Relaxed structures: Pmmn Cu3Sn(001) on Fm-3m Au(100)

3 cells of Cu3Sn(001) on 8 of Au(100), with [100] along [001]; the film is strained by +0.4% and −4.0% in the plane and +2.4% along its normal. The learned potential PET-MAD placed the film on the substrate, for up to three pairs of terminations. DFT then relaxed up to 6 Å on each side of the interface, with the rest of the substrate held and the rest of the film rigid, and the same atoms of each slab alone.

The interface (48 Au, 54 Cu and 18 Sn atoms), relaxed in r2SCAN+rVV10:
120
Lattice="2.9074 2.9074 0 -11.6294 11.6294 0 0 0 40.32" pbc="T T F"
Au -1.451 4.355 7.448
Au 1.456 4.355 7.448
Au -4.358 7.262 7.448
Au -1.451 7.262 7.448
Au -7.266 10.17 7.448
Au -4.358 10.17 7.448
Au -10.173 13.077 7.448
Au -7.266 13.077 7.448
Au 0.001 2.9 9.485
Au -2.906 5.807 9.485
Au 0.001 5.807 9.485
Au -5.814 8.715 9.485
Au -2.906 8.715 9.485
Au -8.721 11.622 9.485
Au -5.814 11.622 9.485
Au -8.721 14.529 9.485
Au -1.447 1.457 11.553
Au -4.354 4.364 11.553
Au -1.447 4.364 11.553
Au -7.262 7.271 11.553
Au -4.354 7.271 11.553
Au -10.169 10.179 11.553
Au -7.262 10.179 11.553
Au -10.169 13.086 11.553
Au -0.013 0.017 13.614
Au -2.907 2.907 13.62
Au -0.004 2.915 13.635
Au -5.792 5.796 13.614
Au -2.898 5.808 13.636
Au -8.721 8.727 13.586
Au -5.796 8.709 13.587
Au -8.734 11.647 13.593
Au -1.463 4.355 15.648
Au -7.274 7.276 15.602
Au -10.167 10.168 15.621
Au -7.268 10.176 15.61
Au 1.479 4.328 15.719
Au -4.37 7.274 15.678
Au -1.488 7.296 15.73
Au -10.168 13.071 15.678
Au -8.713 8.713 17.477
Au -0.013 5.798 17.638
Au -3.037 8.844 17.58
Au -8.614 14.422 17.584
Au -0.129 3.004 17.956
Au -2.804 5.679 17.971
Au -5.834 8.72 18.262
Au -8.732 11.618 18.254
Sn 1.867 3.904 19.75
Sn -1.937 7.708 19.75
Cu -3.937 9.711 19.922
Cu -7.758 13.531 19.923
Sn -5.855 11.618 20.057
Cu -0.038 5.806 20.199
Cu -4.473 7.337 20.6
Cu -10.134 12.998 20.594
Cu -0.541 3.403 20.68
Cu -2.44 5.302 20.687
Cu -6.256 9.117 20.816
Cu -8.355 11.215 20.815
Cu 2.859 2.91 22.093
Cu -2.931 8.7 22.096
Cu 0.983 4.786 22.217
Cu -1.057 6.825 22.22
Cu -4.84 10.609 22.293
Cu -6.864 12.632 22.294
Cu 0.471 2.39 22.788
Cu -3.452 6.314 22.794
Cu -7.306 10.167 22.865
Sn -1.49 4.351 23.12
Sn -5.332 8.194 23.21
Sn -9.279 12.14 23.209
Sn 1.906 3.863 24.608
Sn -1.979 7.747 24.61
Sn -5.851 11.62 24.644
Cu -0.037 5.805 24.927
Cu -3.918 9.687 24.975
Cu -7.785 13.553 24.974
Cu -0.542 3.403 25.606
Cu -2.439 5.3 25.607
Cu -4.418 7.279 25.606
Cu -6.316 9.177 25.607
Cu -8.295 11.156 25.606
Cu -10.192 13.053 25.607
Cu 2.851 2.919 27.103
Cu 0.954 4.816 27.103
Cu -1.025 6.795 27.103
Cu -2.923 8.692 27.103
Cu -4.902 10.672 27.103
Cu -6.799 12.568 27.103
Cu 0.448 2.414 27.797
Cu -3.429 6.29 27.797
Cu -7.305 10.167 27.797
Sn -1.49 4.353 28.033
Sn -5.366 8.229 28.033
Sn -9.243 12.105 28.033
Sn 1.902 3.866 29.515
Sn -1.974 7.743 29.515
Sn -5.851 11.619 29.515
Cu -0.037 5.805 29.817
Cu -3.914 9.681 29.817
Cu -7.79 13.558 29.817
Cu -0.559 3.42 30.448
Cu -2.42 5.28 30.448
Cu -4.436 7.296 30.448
Cu -6.296 9.156 30.448
Cu -8.312 11.173 30.448
Cu -10.173 13.033 30.448
Cu 2.845 2.92 31.955
Cu 0.961 4.808 31.954
Cu -1.031 6.797 31.955
Cu -2.916 8.685 31.954
Cu -4.907 10.673 31.955
Cu -6.792 12.561 31.954
Cu 0.45 2.411 32.515
Cu -3.427 6.287 32.515
Cu -7.303 10.164 32.515
Sn -1.492 4.351 32.946
Sn -5.368 8.227 32.946
Sn -9.245 12.104 32.946

The strained slab of Pmmn Cu3Sn(001) alone (54 Cu and 18 Sn atoms), relaxed in r2SCAN+rVV10:
72
Lattice="2.9074 2.9074 0 -11.6294 11.6294 0 0 0 26.88" pbc="T T F"
Sn 1.895 3.864 6.681
Sn -1.981 7.741 6.681
Sn -5.857 11.617 6.681
Cu -0.043 5.802 7.236
Cu -3.919 9.679 7.235
Cu -7.796 13.555 7.235
Cu 1.416 1.437 7.798
Cu -0.532 3.384 7.798
Cu -2.461 5.313 7.798
Cu -4.409 7.261 7.798
Cu -6.337 9.19 7.798
Cu -8.285 11.137 7.798
Cu 2.809 2.95 9.257
Cu 0.982 4.778 9.257
Cu -1.067 6.827 9.257
Cu -2.895 8.654 9.257
Cu -4.944 10.703 9.257
Cu -6.771 12.531 9.257
Cu 0.442 2.41 9.94
Cu -3.435 6.287 9.94
Cu -7.311 10.163 9.94
Sn -1.496 4.349 10.236
Sn -5.373 8.225 10.236
Sn -9.249 12.102 10.236
Sn 1.896 3.864 11.72
Sn -1.981 7.741 11.72
Sn -5.857 11.617 11.72
Cu -0.043 5.803 12.032
Cu -3.919 9.679 12.032
Cu -7.796 13.556 12.032
Cu -0.548 3.401 12.684
Cu -2.445 5.298 12.685
Cu -4.424 7.277 12.684
Cu -6.322 9.174 12.685
Cu -8.301 11.153 12.684
Cu -10.198 13.051 12.685
Cu 2.846 2.916 14.181
Cu 0.948 4.813 14.18
Cu -1.031 6.793 14.181
Cu -2.928 8.69 14.18
Cu -4.907 10.669 14.181
Cu -6.805 12.566 14.18
Cu 0.442 2.411 14.875
Cu -3.434 6.288 14.875
Cu -7.311 10.164 14.875
Sn -1.496 4.35 15.11
Sn -5.372 8.227 15.11
Sn -9.249 12.103 15.11
Sn 1.896 3.864 16.593
Sn -1.98 7.74 16.593
Sn -5.857 11.617 16.593
Cu -0.043 5.802 16.895
Cu -3.92 9.679 16.895
Cu -7.796 13.555 16.895
Cu -0.565 3.417 17.526
Cu -2.426 5.277 17.526
Cu -4.442 7.294 17.526
Cu -6.302 9.154 17.526
Cu -8.318 11.17 17.526
Cu -10.179 13.03 17.526
Cu 2.84 2.918 19.033
Cu 0.955 4.806 19.032
Cu -1.037 6.794 19.033
Cu -2.922 8.682 19.032
Cu -4.913 10.671 19.033
Cu -6.798 12.559 19.032
Cu 0.444 2.408 19.593
Cu -3.433 6.285 19.593
Cu -7.309 10.161 19.593
Sn -1.498 4.348 20.023
Sn -5.374 8.225 20.023
Sn -9.251 12.101 20.023
